Relaxed structures from a DFT study of N on Sb's site in free-standing monolayer antimonene (buckled honeycomb)

They can include metastable forms and reference structures, such as a clean host or a free molecule. Learned potentials proposed many of the starting structures, and made any amorphous part.

A slab (NSb71, charge +2), relaxed in r2SCAN+rVV10:
72
Lattice="24.4254 0 0 -12.2127 21.153 0 0 0 18" pbc="T T F"
Sb 0.305 0.179 8.085
Sb 3.741 0.186 8.073
Sb 2.029 3.172 8.091
Sb 6.118 3.539 8.143
Sb 14.239 17.606 8.137
Sb 10.166 3.525 8.191
Sb 14.244 3.522 8.212
Sb 18.322 3.527 8.207
Sb 22.365 3.536 8.157
Sb 0.066 6.958 8.235
Sb 8.143 7.036 8.215
Sb 12.207 7.046 8.242
Sb 16.281 7.046 8.239
Sb 20.347 7.037 8.214
Sb -2.017 10.542 8.243
Sb 10.181 10.57 8.228
Sb 14.244 10.577 8.243
Sb 18.312 10.572 8.216
Sb -4.091 14.123 8.228
Sb 0.004 14.075 8.248
Sb 12.22 14.104 8.209
Sb 16.271 14.106 8.191
Sb -2.052 17.624 8.219
Sb 2.048 17.615 8.241
Sb -6.168 17.724 8.191
Sb 10.246 17.75 8.24
Sb -4.179 21.144 8.184
Sb -0.03 21.144 8.219
Sb 4.1 21.14 8.23
Sb 8.24 21.131 8.216
Sb 3.993 6.925 8.252
Sb 2.045 10.523 8.278
Sb 6.085 10.531 8.268
Sb 4.092 14.076 8.271
Sb 8.166 14.133 8.264
Sb 6.145 17.626 8.263
N 2.013 1.189 8.89
Sb 5.912 1.201 9.754
Sb 10.081 1.183 9.819
Sb 14.226 1.179 9.847
Sb 18.37 1.183 9.838
Sb 22.549 1.197 9.776
Sb 0.059 4.536 9.792
Sb 3.978 4.495 9.809
Sb 8.108 4.692 9.844
Sb 14.235 15.316 9.84
Sb -6.171 15.361 9.826
Sb -4.113 18.827 9.846
Sb -8.276 18.964 9.761
Sb 12.344 18.986 9.8
Sb 12.178 4.691 9.861
Sb 16.264 4.697 9.866
Sb 20.343 4.702 9.853
Sb 6.052 8.141 9.869
Sb -2.02 8.167 9.852
Sb 2.017 8.184 9.927
Sb 10.14 8.239 9.879
Sb 14.225 8.241 9.889
Sb 18.309 8.244 9.87
Sb -0.014 11.742 9.9
Sb 4.054 11.74 9.923
Sb -4.091 11.765 9.857
Sb 8.132 11.758 9.882
Sb 12.183 11.784 9.877
Sb 16.273 11.79 9.864
Sb -2.058 15.293 9.871
Sb 2.02 15.281 9.891
Sb 6.102 15.292 9.916
Sb 10.224 15.37 9.862
Sb -0.028 18.809 9.863
Sb 4.066 18.812 9.885
Sb 8.161 18.834 9.906

A slab (NSb71, charge +2, net moment 2 μB), relaxed in r2SCAN+rVV10:
72
Lattice="24.4254 0 0 -12.2127 21.153 0 0 0 18" pbc="T T F"
Sb 0.31 0.179 8.103
Sb 3.751 0.179 8.104
Sb 2.03 3.16 8.104
Sb 12.169 -0.001 8.237
Sb 16.316 -0.001 8.236
Sb 6.117 3.534 8.159
Sb 10.161 3.53 8.206
Sb 14.242 3.529 8.214
Sb 18.323 3.531 8.204
Sb 22.368 3.534 8.154
Sb 0.062 6.944 8.225
Sb 3.999 6.944 8.226
Sb 8.137 7.037 8.207
Sb 12.205 7.048 8.241
Sb 16.281 7.048 8.241
Sb 20.348 7.038 8.205
Sb -2.024 10.541 8.238
Sb 2.03 10.538 8.248
Sb 6.084 10.541 8.238
Sb 10.176 10.572 8.218
Sb 14.243 10.578 8.244
Sb 18.309 10.573 8.218
Sb -4.097 14.132 8.24
Sb -0.015 14.095 8.245
Sb 4.076 14.095 8.244
Sb 8.157 14.132 8.239
Sb 12.219 14.105 8.21
Sb 16.267 14.106 8.21
Sb -2.074 17.644 8.25
Sb 2.03 17.637 8.244
Sb 6.133 17.644 8.249
Sb 14.242 17.606 8.161
Sb -6.17 17.736 8.229
Sb 10.23 17.736 8.228
Sb -4.201 21.146 8.227
Sb 8.262 21.145 8.224
N 2.031 1.173 8.911
Sb 5.906 1.2 9.797
Sb 10.088 1.178 9.845
Sb 18.399 1.179 9.843
Sb 22.579 1.201 9.794
Sb 0.067 4.517 9.795
Sb 3.991 4.518 9.797
Sb 20.365 4.689 9.848
Sb -2.002 8.148 9.844
Sb 6.063 8.148 9.845
Sb -6.158 15.346 9.848
Sb 10.218 15.347 9.848
Sb -8.268 18.956 9.799
Sb 12.327 18.957 9.799
Sb 14.243 1.173 9.856
Sb 8.12 4.689 9.851
Sb 12.199 4.68 9.868
Sb 16.287 4.68 9.867
Sb 2.03 8.185 9.894
Sb 10.152 8.226 9.87
Sb 14.243 8.224 9.889
Sb 18.334 8.225 9.869
Sb -4.075 11.75 9.86
Sb -0.002 11.737 9.886
Sb 4.062 11.737 9.886
Sb 8.135 11.75 9.859
Sb 12.195 11.766 9.872
Sb 16.29 11.766 9.872
Sb -2.05 15.285 9.888
Sb 2.03 15.275 9.88
Sb 6.11 15.285 9.887
Sb 14.243 15.294 9.855
Sb -4.111 18.821 9.897
Sb -0.018 18.804 9.886
Sb 4.078 18.805 9.886
Sb 8.17 18.822 9.895

A slab (NSb71, charge +1, net moment 1 μB), relaxed in r2SCAN+rVV10:
72
Lattice="24.4254 0 0 -12.2127 21.153 0 0 0 18" pbc="T T F"
Sb 0.317 0.185 8.093
Sb 3.763 0.182 8.101
Sb 2.036 3.161 8.09
Sb 22.374 3.538 8.148
Sb 16.325 0.006 8.242
Sb 20.489 0 8.225
Sb 6.126 3.537 8.15
Sb 10.169 3.536 8.203
Sb 14.25 3.535 8.208
Sb 18.331 3.535 8.198
Sb 0.067 6.949 8.21
Sb -4.068 7.044 8.194
Sb 4.006 6.964 8.197
Sb 8.142 7.045 8.182
Sb 12.212 7.053 8.22
Sb 16.29 7.052 8.226
Sb -2.016 10.55 8.234
Sb -6.108 10.578 8.206
Sb 2.028 10.561 8.23
Sb 6.084 10.557 8.21
Sb 10.179 10.58 8.188
Sb 14.25 10.583 8.218
Sb -4.088 14.142 8.244
Sb -0.017 14.114 8.25
Sb 4.07 14.113 8.234
Sb 8.152 14.141 8.213
Sb 12.222 14.111 8.187
Sb 16.274 14.111 8.202
Sb 14.25 17.611 8.156
Sb -6.157 17.745 8.24
Sb 6.126 17.656 8.243
Sb 10.222 17.735 8.209
Sb -4.202 21.149 8.245
Sb 12.171 0.004 8.251
Sb -2.072 17.658 8.271
Sb 2.026 17.651 8.255
N 2.043 1.171 8.902
Sb 5.904 1.208 9.795
Sb 10.095 1.187 9.844
Sb 14.258 1.181 9.849
Sb 18.42 1.183 9.833
Sb 22.604 1.206 9.783
Sb 0.08 4.512 9.773
Sb 4.002 4.532 9.76
Sb 8.133 4.697 9.826
Sb 12.215 4.684 9.846
Sb 16.301 4.679 9.847
Sb 20.378 4.689 9.829
Sb -1.991 8.141 9.824
Sb 6.078 8.155 9.805
Sb 10.166 8.225 9.829
Sb 18.348 8.221 9.844
Sb -4.068 11.742 9.843
Sb 8.148 11.748 9.816
Sb 12.207 11.757 9.83
Sb 16.299 11.755 9.843
Sb -6.152 15.339 9.839
Sb 10.224 15.335 9.811
Sb 14.249 15.283 9.829
Sb 12.326 18.949 9.769
Sb -8.261 18.958 9.79
Sb 2.044 8.192 9.856
Sb 14.256 8.221 9.854
Sb 0.008 11.739 9.869
Sb 4.074 11.74 9.853
Sb -2.044 15.284 9.889
Sb 2.04 15.277 9.872
Sb 6.121 15.283 9.859
Sb -4.106 18.823 9.91
Sb -0.009 18.809 9.895
Sb 4.088 18.806 9.881
Sb 8.18 18.816 9.874

A slab (NSb71), relaxed in r2SCAN+rVV10:
72
Lattice="24.4254 0 0 -12.2127 21.153 0 0 0 18" pbc="T T F"
Sb 0.315 0.186 8.099
Sb 3.761 0.186 8.094
Sb 2.037 3.162 8.099
Sb 14.251 17.607 8.13
Sb 6.136 3.535 8.182
Sb 22.367 3.535 8.19
Sb 0.071 6.948 8.23
Sb 4.007 6.948 8.227
Sb 8.151 7.033 8.227
Sb 20.354 7.033 8.233
Sb -2.009 10.541 8.234
Sb 2.039 10.548 8.245
Sb 6.086 10.542 8.232
Sb 10.184 10.566 8.209
Sb 14.252 10.568 8.233
Sb 18.32 10.565 8.21
Sb -4.078 14.134 8.225
Sb 4.079 14.1 8.249
Sb 8.157 14.135 8.224
Sb 12.224 14.102 8.177
Sb 16.28 14.101 8.177
Sb -6.148 17.739 8.213
Sb 10.226 17.74 8.214
Sb 12.182 -0.001 8.297
Sb 16.322 0 8.296
Sb 10.177 3.528 8.261
Sb 14.252 3.526 8.282
Sb 18.327 3.53 8.265
Sb 12.215 7.04 8.274
Sb 16.289 7.039 8.276
Sb -0.002 14.1 8.251
Sb -2.05 17.645 8.269
Sb 2.038 17.641 8.28
Sb 6.127 17.645 8.267
Sb -4.181 21.146 8.256
Sb 8.261 21.148 8.258
N 2.039 1.174 8.898
Sb 5.905 1.197 9.788
Sb 22.598 1.197 9.795
Sb 0.086 4.516 9.782
Sb 3.994 4.515 9.777
Sb -1.993 8.151 9.83
Sb 6.073 8.15 9.826
Sb -4.073 11.749 9.823
Sb 8.15 11.749 9.82
Sb 12.207 11.769 9.825
Sb 16.296 11.768 9.826
Sb -6.156 15.341 9.801
Sb 10.235 15.341 9.8
Sb 14.253 15.288 9.793
Sb -8.264 18.953 9.753
Sb 12.342 18.952 9.756
Sb 10.091 1.181 9.875
Sb 14.252 1.177 9.899
Sb 18.413 1.181 9.876
Sb 8.128 4.697 9.863
Sb 12.208 4.69 9.899
Sb 16.294 4.691 9.903
Sb 20.374 4.698 9.87
Sb 2.04 8.19 9.869
Sb 10.162 8.235 9.859
Sb 14.251 8.235 9.882
Sb 18.34 8.235 9.862
Sb 0.005 11.737 9.861
Sb 4.073 11.737 9.86
Sb -2.045 15.278 9.868
Sb 2.039 15.269 9.873
Sb 6.124 15.278 9.865
Sb -4.106 18.811 9.884
Sb -0.011 18.798 9.906
Sb 4.089 18.798 9.904
Sb 8.183 18.812 9.883

A slab (NSb71), relaxed in r2SCAN+rVV10:
72
Lattice="24.4254 0 0 -12.2127 21.153 0 0 0 18" pbc="T T F"
Sb 12.26 20.87 7.726
Sb -9.175 21.086 7.717
Sb -1.8 3.461 8.042
Sb -6.298 17.725 8.013
Sb 7.675 0.213 8.138
Sb 2.684 3.346 8.138
Sb -4.135 14.115 8.103
Sb -0.079 14.169 8.141
Sb 14.154 17.41 8.059
Sb 10.067 17.468 8.126
Sb -2.204 17.753 8.079
Sb 8.249 21.099 8.103
Sb 16.247 0.002 8.174
Sb 12.023 0.08 8.19
Sb 18.422 3.495 8.161
Sb 0.225 6.863 8.222
Sb -3.979 6.973 8.157
Sb -1.975 10.511 8.159
Sb 18.328 10.502 8.224
Sb 2.027 10.638 8.236
Sb 16.226 13.995 8.211
Sb 6.039 17.619 8.193
Sb 1.936 17.682 8.154
Sb 14.284 3.571 8.313
Sb 4.162 7.243 8.308
Sb 4.037 14.129 8.253
Sb 16.317 7.023 8.36
Sb 6.161 10.62 8.449
Sb 8.122 14.048 8.385
Sb 12.174 14 8.375
Sb 10.191 3.664 8.463
Sb 6.314 3.816 8.513
Sb 14.244 10.515 8.472
Sb 12.229 7.064 8.597
Sb 10.195 10.562 8.591
Sb 8.225 7.113 8.655
N 3.577 1.567 8.867
Sb 22.693 1.067 9.574
Sb 12.156 18.726 9.577
Sb -8.409 18.962 9.553
Sb 18.398 1.127 9.738
Sb 0.326 4.376 9.729
Sb 20.568 4.584 9.723
Sb -4.037 11.745 9.746
Sb -6.187 15.37 9.684
Sb -2.153 15.387 9.703
Sb -0.152 18.846 9.743
Sb -4.312 18.938 9.652
Sb 9.874 1.171 9.804
Sb 14.171 1.152 9.81
Sb 5.452 1.436 9.818
Sb -1.904 8.098 9.753
Sb -0.05 11.829 9.793
Sb 1.94 15.337 9.786
Sb 3.99 18.813 9.792
Sb 8.129 18.78 9.756
Sb 16.432 4.619 9.894
Sb 18.466 8.16 9.861
Sb 2.042 8.301 9.881
Sb 16.381 11.72 9.929
Sb 4.013 11.811 9.921
Sb 14.262 15.229 9.872
Sb 6.048 15.323 9.89
Sb 10.157 15.279 9.945
Sb 4.151 4.943 9.96
Sb 12.326 4.636 10.099
Sb 14.373 8.183 10.114
Sb 6.085 8.318 10.116
Sb 8.124 11.803 10.134
Sb 12.27 11.76 10.129
Sb 8.303 4.774 10.283
Sb 10.251 8.272 10.282

A slab (NSb71), relaxed in HSE06:
72
Lattice="24.4802 0 0 -12.2401 21.2005 0 0 0 18" pbc="T T F"
Sb 0.322 0.183 8.1
Sb 3.76 0.183 8.101
Sb 2.041 3.162 8.1
Sb 6.137 3.543 8.163
Sb 10.19 3.537 8.207
Sb 14.281 3.534 8.213
Sb 18.371 3.537 8.205
Sb 22.425 3.543 8.161
Sb 0.072 6.969 8.246
Sb 4.01 6.969 8.247
Sb -4.077 7.058 8.212
Sb 8.158 7.057 8.215
Sb 12.236 7.065 8.233
Sb 16.325 7.066 8.232
Sb -6.12 10.601 8.226
Sb 10.201 10.601 8.228
Sb 14.281 10.607 8.241
Sb 12.249 14.141 8.225
Sb 16.313 14.141 8.225
Sb 14.281 17.646 8.175
Sb 10.251 17.776 8.25
Sb -4.201 21.187 8.241
Sb 8.282 21.186 8.239
Sb -2.014 10.572 8.27
Sb 2.041 10.575 8.294
Sb 6.095 10.572 8.271
Sb -0.004 14.13 8.299
Sb 4.086 14.13 8.299
Sb -4.092 14.17 8.273
Sb 8.173 14.169 8.273
Sb -2.062 17.678 8.289
Sb 2.041 17.671 8.292
Sb 6.143 17.678 8.288
Sb -6.17 17.776 8.25
Sb -0.037 21.191 8.258
Sb 4.118 21.191 8.257
N 2.041 1.177 8.871
Sb 5.918 1.205 9.765
Sb 10.115 1.191 9.82
Sb 14.281 1.188 9.83
Sb 18.447 1.191 9.818
Sb 22.643 1.206 9.763
Sb 0.077 4.52 9.766
Sb 4.003 4.52 9.767
Sb 8.149 4.702 9.817
Sb 12.235 4.698 9.825
Sb 16.327 4.698 9.823
Sb 20.412 4.702 9.814
Sb -2.008 8.161 9.829
Sb 6.089 8.161 9.83
Sb 10.188 8.243 9.832
Sb 14.281 8.242 9.839
Sb 18.374 8.243 9.831
Sb -4.088 11.772 9.846
Sb 8.17 11.772 9.847
Sb 12.234 11.788 9.84
Sb 16.328 11.788 9.839
Sb 14.281 15.326 9.832
Sb -6.173 15.381 9.836
Sb 10.255 15.381 9.836
Sb -8.285 19.009 9.772
Sb 12.366 19.009 9.772
Sb 2.04 8.201 9.89
Sb 0 11.762 9.898
Sb 4.081 11.762 9.898
Sb -2.052 15.32 9.896
Sb 2.041 15.313 9.9
Sb 6.134 15.32 9.896
Sb -4.115 18.868 9.886
Sb -0.012 18.855 9.888
Sb 4.094 18.855 9.887
Sb 8.196 18.868 9.885

A slab (NSb71, charge -1, net moment 1 μB), relaxed in r2SCAN+rVV10:
72
Lattice="24.4254 0 0 -12.2127 21.153 0 0 0 18" pbc="T T F"
Sb 12.325 20.932 7.772
Sb -9.1 21.055 7.803
Sb 16.311 0.026 8.149
Sb 20.523 0 8.116
Sb 10.105 17.484 8.094
Sb 6.068 17.631 8.124
Sb 1.959 17.668 8.129
Sb 12.112 0.069 8.184
Sb 7.795 0.176 8.189
Sb -1.809 3.525 8.183
Sb 18.413 3.537 8.226
Sb -0.081 14.146 8.217
Sb 4.037 14.103 8.218
Sb 14.201 17.403 8.159
Sb -6.28 17.735 8.154
Sb -2.18 17.723 8.153
Sb 2.509 3.307 8.326
Sb 14.293 3.579 8.324
Sb -3.998 7.015 8.332
Sb -2.041 10.569 8.332
Sb 2.001 10.598 8.332
Sb 8.133 14.034 8.311
Sb -4.16 14.147 8.28
Sb 10.189 3.629 8.419
Sb 0.131 6.934 8.392
Sb 4.082 7.134 8.431
Sb 18.32 10.533 8.423
Sb 6.125 10.566 8.42
Sb 12.197 13.995 8.411
Sb 16.239 14.018 8.39
Sb 6.213 3.742 8.499
Sb 16.312 7.052 8.458
Sb 8.177 7.071 8.602
Sb 12.228 7.067 8.584
Sb 10.193 10.54 8.553
Sb 14.254 10.536 8.565
N 3.598 1.55 8.919
Sb 22.733 1.08 9.637
Sb 12.161 18.752 9.585
Sb 18.434 1.131 9.747
Sb -0.088 18.846 9.747
Sb 4.029 18.814 9.735
Sb 8.149 18.787 9.703
Sb -4.244 18.939 9.742
Sb -8.385 18.962 9.681
Sb 14.242 1.145 9.8
Sb 9.984 1.157 9.808
Sb 5.515 1.323 9.823
Sb 20.529 4.59 9.844
Sb 1.985 15.341 9.78
Sb 6.068 15.324 9.807
Sb -2.106 15.392 9.813
Sb 0.215 4.512 9.926
Sb 16.4 4.622 9.949
Sb -1.963 8.185 9.94
Sb -4.06 11.805 9.944
Sb -0.033 11.839 9.903
Sb 4.036 11.812 9.922
Sb 10.132 15.282 9.903
Sb -6.189 15.421 9.862
Sb 18.424 8.165 10.022
Sb 2.028 8.295 10.018
Sb 14.217 15.234 9.986
Sb 12.292 4.631 10.069
Sb 4.129 4.836 10.084
Sb 6.081 8.28 10.116
Sb 16.342 11.733 10.096
Sb 8.105 11.786 10.059
Sb 8.255 4.715 10.202
Sb 10.202 8.241 10.228
Sb 14.319 8.18 10.172
Sb 12.211 11.747 10.154

A slab (NSb71, charge -1, net moment 1 μB), relaxed in r2SCAN+rVV10:
72
Lattice="24.4254 0 0 -12.2127 21.153 0 0 0 18" pbc="T T F"
Sb 2.039 3.186 8.046
Sb 0.298 0.162 8.057
Sb 3.785 0.165 8.053
Sb 8.02 0.003 8.235
Sb 12.17 0.01 8.225
Sb 16.334 0.013 8.221
Sb 20.485 0.004 8.227
Sb 6.124 3.538 8.174
Sb 22.376 3.538 8.188
Sb 0.062 6.943 8.228
Sb 4.013 6.947 8.211
Sb 8.15 7.032 8.241
Sb -2.021 10.533 8.237
Sb 2.034 10.531 8.218
Sb 6.097 10.533 8.204
Sb 10.198 10.571 8.246
Sb -4.1 14.136 8.247
Sb -0.011 14.099 8.218
Sb 4.083 14.099 8.201
Sb 8.179 14.137 8.21
Sb 2.036 17.641 8.212
Sb 14.249 17.606 8.198
Sb -6.169 17.73 8.248
Sb -2.079 17.653 8.242
Sb 6.151 17.655 8.218
Sb 10.246 17.732 8.226
Sb 10.167 3.534 8.251
Sb 14.255 3.542 8.256
Sb 18.34 3.538 8.264
Sb 20.357 7.034 8.274
Sb 12.227 7.056 8.312
Sb 16.285 7.057 8.329
Sb 14.256 10.57 8.327
Sb 18.31 10.57 8.279
Sb 12.239 14.11 8.263
Sb 16.274 14.11 8.281
N 2.041 1.174 8.798
Sb 5.875 1.187 9.76
Sb 10.108 1.167 9.837
Sb 14.253 1.164 9.824
Sb 18.398 1.162 9.836
Sb 22.628 1.18 9.762
Sb 0.12 4.498 9.761
Sb 3.961 4.507 9.75
Sb -1.979 8.166 9.846
Sb 6.064 8.168 9.816
Sb 0.01 11.739 9.832
Sb 4.076 11.737 9.812
Sb -4.054 11.757 9.848
Sb 8.133 11.758 9.809
Sb -2.04 15.288 9.844
Sb 2.043 15.278 9.814
Sb 6.123 15.286 9.814
Sb 10.205 15.345 9.831
Sb -0.008 18.811 9.833
Sb 4.089 18.809 9.823
Sb -8.262 19.003 9.773
Sb 12.327 18.998 9.77
Sb 8.116 4.687 9.86
Sb 12.207 4.675 9.89
Sb 16.294 4.671 9.902
Sb 20.39 4.681 9.883
Sb 2.044 8.185 9.852
Sb 10.151 8.234 9.883
Sb 18.35 8.232 9.914
Sb 12.192 11.77 9.897
Sb 16.305 11.77 9.916
Sb -6.128 15.347 9.861
Sb 14.249 15.31 9.889
Sb -4.109 18.831 9.877
Sb 8.182 18.824 9.857
Sb 14.249 8.225 9.954

A slab (NSb71, charge -1, net moment 1 μB), relaxed in HSE06:
72
Lattice="24.4802 0 0 -12.2401 21.2005 0 0 0 18" pbc="T T F"
Sb 0.298 0.17 8.047
Sb 3.782 0.169 8.05
Sb 2.036 3.188 8.035
Sb 12.194 0.011 8.233
Sb 16.366 0.015 8.228
Sb 20.528 0.004 8.23
Sb 6.137 3.54 8.173
Sb 22.421 3.546 8.194
Sb 0.057 6.958 8.23
Sb 4.015 6.958 8.205
Sb 8.166 7.046 8.24
Sb -2.033 10.556 8.246
Sb 2.034 10.552 8.214
Sb 6.109 10.556 8.195
Sb 10.223 10.592 8.249
Sb -0.017 14.13 8.22
Sb 4.088 14.131 8.192
Sb 8.197 14.169 8.204
Sb 14.283 17.646 8.202
Sb -2.088 17.692 8.249
Sb 2.037 17.681 8.211
Sb 6.165 17.697 8.215
Sb 10.268 17.778 8.225
Sb -4.207 21.198 8.241
Sb 10.188 3.541 8.259
Sb 18.376 3.547 8.279
Sb 14.284 3.552 8.271
Sb 20.396 7.049 8.29
Sb 12.253 7.07 8.33
Sb 14.287 10.593 8.349
Sb 18.346 10.592 8.3
Sb 12.265 14.142 8.268
Sb 16.307 14.141 8.296
Sb -4.116 14.166 8.26
Sb -6.184 17.773 8.258
Sb 16.318 7.072 8.355
N 2.04 1.178 8.762
Sb 5.881 1.186 9.747
Sb 22.677 1.18 9.748
Sb 0.12 4.507 9.745
Sb 3.964 4.511 9.728
Sb 10.125 1.168 9.829
Sb 14.281 1.165 9.821
Sb 18.437 1.161 9.829
Sb 8.128 4.697 9.85
Sb -1.985 8.184 9.841
Sb 2.046 8.201 9.837
Sb 6.072 8.187 9.794
Sb -4.066 11.783 9.85
Sb 0.009 11.763 9.819
Sb 4.083 11.763 9.789
Sb 8.148 11.784 9.79
Sb -2.046 15.321 9.838
Sb 2.046 15.31 9.797
Sb 6.134 15.319 9.793
Sb 10.223 15.382 9.814
Sb 4.097 18.848 9.809
Sb -0.01 18.851 9.824
Sb 8.2 18.865 9.845
Sb 12.356 19.048 9.752
Sb -8.283 19.053 9.763
Sb 12.229 4.682 9.892
Sb 16.327 4.678 9.909
Sb 20.433 4.69 9.883
Sb 18.391 8.249 9.924
Sb 10.166 8.253 9.877
Sb 12.212 11.799 9.894
Sb 16.339 11.799 9.925
Sb 14.275 15.348 9.885
Sb -6.147 15.385 9.859
Sb -4.119 18.872 9.875
Sb 14.275 8.243 9.965

A slab (NSb71, charge -2), relaxed in r2SCAN+rVV10:
72
Lattice="24.4254 0 0 -12.2127 21.153 0 0 0 18" pbc="T T F"
Sb 11.698 20.862 7.897
Sb 12.161 0.029 8.323
Sb 16.285 0.02 8.313
Sb 3.824 0.293 8.32
Sb 2.163 3.175 8.32
Sb 6.106 10.523 8.32
Sb -0.038 14.084 8.344
Sb 4.067 14.098 8.287
Sb 8.158 14.097 8.312
Sb 2.027 17.63 8.289
Sb 6.162 17.663 8.316
Sb 8.09 0.041 8.38
Sb 20.434 0.024 8.396
Sb -1.984 3.521 8.373
Sb 14.282 3.548 8.404
Sb 18.348 3.497 8.41
Sb 6.151 3.555 8.389
Sb 10.206 3.554 8.407
Sb 0.093 6.896 8.444
Sb 4.079 6.991 8.378
Sb 8.18 7.067 8.406
Sb -2.031 10.521 8.424
Sb 2.028 10.531 8.355
Sb 10.214 10.6 8.403
Sb -4.12 14.142 8.426
Sb 12.201 14.147 8.41
Sb -2.083 17.648 8.359
Sb -10.16 17.68 8.373
Sb 10.234 17.689 8.395
Sb -6.199 17.795 8.447
Sb 20.364 7.012 8.452
Sb 12.247 7.073 8.468
Sb 16.295 7.073 8.476
Sb 14.272 10.58 8.476
Sb 18.31 10.575 8.459
Sb 16.253 14.137 8.453
N 2.387 1.384 9.188
Sb 14.242 1.144 9.938
Sb 22.54 1.128 9.901
Sb 4.084 11.749 9.91
Sb 8.112 11.766 9.937
Sb 2.032 15.277 9.902
Sb 6.107 15.286 9.893
Sb 0.002 18.818 9.913
Sb 4.076 18.802 9.894
Sb 12.242 18.962 9.9
Sb 6.04 1.205 9.983
Sb 10.15 1.176 9.981
Sb 18.234 1.161 10.018
Sb 0.141 4.484 10.001
Sb 4.061 4.636 9.984
Sb 20.403 4.637 10.027
Sb 8.168 4.72 10.019
Sb 12.247 4.691 10.038
Sb 16.335 4.671 10.037
Sb -1.966 8.135 10.025
Sb 2.084 8.203 10.008
Sb 6.092 8.209 9.978
Sb 10.185 8.265 10.038
Sb 0.016 11.744 9.98
Sb -4.056 11.765 10.03
Sb 12.212 11.816 10.037
Sb 10.12 15.215 10.018
Sb -2.036 15.299 9.983
Sb -6.154 15.392 10.027
Sb 14.214 15.357 10.028
Sb 8.17 18.822 9.986
Sb -4.071 18.863 10.012
Sb -8.266 19.041 10.002
Sb 14.271 8.243 10.103
Sb 18.352 8.226 10.077
Sb 16.298 11.787 10.078

A slab (NSb71, charge -2), relaxed in r2SCAN+rVV10:
72
Lattice="24.4254 0 0 -12.2127 21.153 0 0 0 18" pbc="T T F"
Sb 12.132 21.112 7.883
Sb 6.13 17.646 8.028
Sb 12.186 0.006 8.122
Sb 16.301 0.029 8.091
Sb 20.419 0.064 8.141
Sb 6.045 3.493 8.131
Sb 10.181 3.534 8.125
Sb 8.15 7.05 8.116
Sb 6.094 10.552 8.104
Sb 4.032 14.076 8.085
Sb 8.17 14.107 8.069
Sb 1.992 17.614 8.095
Sb 10.262 17.658 8.127
Sb 14.266 3.551 8.207
Sb 4.048 7.04 8.215
Sb 12.26 7.078 8.24
Sb 10.206 10.58 8.186
Sb -4.09 21.141 8.216
Sb 18.333 3.538 8.296
Sb 1.972 10.505 8.292
Sb -0.071 14.062 8.286
Sb 12.23 14.112 8.272
Sb -2.126 17.611 8.297
Sb -1.989 3.567 8.371
Sb 16.319 7.074 8.4
Sb 14.285 10.598 8.389
Sb -10.118 17.652 8.354
Sb 3.717 0.248 8.456
Sb 2.067 3.098 8.462
Sb 0.076 6.864 8.498
Sb -4.05 7.022 8.484
Sb -2.052 10.516 8.468
Sb 18.315 10.575 8.495
Sb -8.154 14.138 8.47
Sb -4.13 14.119 8.465
Sb -6.226 17.789 8.488
N 2.963 1.711 9.626
Sb 6.101 15.289 9.636
Sb 4.079 18.793 9.647
Sb 14.255 1.14 9.73
Sb 22.539 1.082 9.736
Sb 8.099 4.68 9.702
Sb 6.127 8.223 9.744
Sb 4.091 11.752 9.742
Sb 8.112 11.779 9.707
Sb 2.053 15.288 9.745
Sb 8.161 18.812 9.668
Sb 12.207 18.978 9.725
Sb 18.299 1.117 9.792
Sb 6.057 1.196 9.806
Sb 10.179 1.197 9.756
Sb 4.063 4.649 9.809
Sb 12.187 4.686 9.792
Sb 10.149 8.218 9.781
Sb 10.115 15.289 9.77
Sb 0.009 18.821 9.755
Sb 16.27 4.652 9.912
Sb 12.158 11.771 9.891
Sb 20.348 4.611 10.007
Sb 2.125 8.195 9.964
Sb 14.227 8.221 9.962
Sb 0.028 11.757 9.966
Sb -2.017 15.299 9.967
Sb 14.165 15.32 9.986
Sb -4.055 18.897 9.963
Sb 0.048 4.5 10.117
Sb -1.962 8.136 10.077
Sb 18.326 8.205 10.085
Sb -4.064 11.758 10.087
Sb 16.263 11.775 10.075
Sb -6.149 15.389 10.068
Sb -8.292 18.946 10.103

A slab (NSb71, charge -2), relaxed in r2SCAN+rVV10:
72
Lattice="24.4254 0 0 -12.2127 21.153 0 0 0 18" pbc="T T F"
Sb 0.291 0.156 8.022
Sb 3.799 0.157 8.018
Sb 2.046 3.204 8.019
Sb 12.149 0.027 8.126
Sb 16.357 0.028 8.12
Sb -2.019 10.507 8.144
Sb -4.121 14.147 8.143
Sb -0.013 14.095 8.097
Sb 4.095 14.092 8.102
Sb 8.203 14.145 8.146
Sb 2.038 17.647 8.086
Sb -2.108 17.671 8.142
Sb 6.18 17.668 8.136
Sb 8.004 0.015 8.206
Sb 20.505 0.012 8.195
Sb -2.044 3.539 8.2
Sb 6.123 3.543 8.207
Sb 14.252 3.564 8.207
Sb 0.07 6.926 8.21
Sb 4.016 6.932 8.216
Sb 2.04 10.5 8.152
Sb 6.101 10.506 8.154
Sb 10.209 10.562 8.232
Sb 18.294 10.562 8.226
Sb 14.247 17.61 8.211
Sb -6.185 17.744 8.214
Sb 10.262 17.74 8.208
Sb 10.152 3.544 8.259
Sb 18.353 3.544 8.253
Sb 8.145 7.023 8.273
Sb 20.362 7.023 8.266
Sb 12.231 7.066 8.336
Sb 16.274 7.064 8.334
Sb 14.251 10.561 8.342
Sb 12.244 14.117 8.27
Sb 16.263 14.119 8.269
N 2.045 1.174 8.733
Sb 14.255 1.152 9.716
Sb 22.653 1.162 9.745
Sb 0.001 11.744 9.724
Sb 4.077 11.741 9.729
Sb -4.044 11.765 9.738
Sb 8.124 11.767 9.748
Sb -2.043 15.287 9.72
Sb 2.04 15.282 9.687
Sb 6.125 15.288 9.721
Sb -0.007 18.814 9.708
Sb 4.085 18.816 9.705
Sb 10.129 1.145 9.795
Sb 18.382 1.143 9.786
Sb 5.851 1.167 9.751
Sb 0.15 4.485 9.751
Sb 3.93 4.493 9.757
Sb -1.971 8.193 9.806
Sb 2.039 8.19 9.833
Sb 6.055 8.194 9.816
Sb -6.1 15.342 9.808
Sb 10.182 15.343 9.808
Sb -4.105 18.83 9.826
Sb 8.18 18.827 9.816
Sb -8.257 19.033 9.757
Sb 12.324 19.03 9.758
Sb 8.115 4.681 9.894
Sb 12.219 4.658 9.88
Sb 16.287 4.656 9.878
Sb 20.393 4.681 9.887
Sb 10.146 8.25 9.897
Sb 18.361 8.249 9.891
Sb 12.178 11.774 9.898
Sb 16.325 11.773 9.894
Sb 14.253 15.315 9.896
Sb 14.254 8.226 9.982
